Relaxed structures from a DFT study of a free-standing (0001) film of 4 cation layers cut from α (corundum, R-3c) Al2O3; indexed on a 4.8 × 4.8 × 13.0 Å cell, bare

They can include metastable forms, forms that only their symmetry keeps from distorting, and reference structures, such as a clean host or a free molecule. Many lattices were held, and may come from another functional. Learned potentials proposed many of the starting structures, and made any amorphous part.

A film (8 Al and 12 O atoms), relaxed in r2SCAN+rVV10:
20
Lattice="4.7496 0 0 2.3748 4.1133 0 0 0 20.8" pbc="T T F"
Al 2.408 4.102 7.022
O 1.714 0.03 7.158
O 3.906 1.424 7.158
O 1.604 2.625 7.158
Al 4.783 2.731 8.024
Al 2.408 1.36 8.304
O 5.515 1.446 9.302
O 3.304 2.739 9.302
O 5.529 4.007 9.302
Al 2.408 4.102 10.198
Al 4.782 2.731 10.602
O 4.05 1.273 11.497
O 1.661 2.825 11.497
O 3.886 4.094 11.497
Al 2.408 1.36 12.496
Al 2.408 4.102 12.776
O 3.212 0.095 13.642
O 0.91 1.296 13.642
O 3.101 2.689 13.642
Al 4.782 2.731 13.778
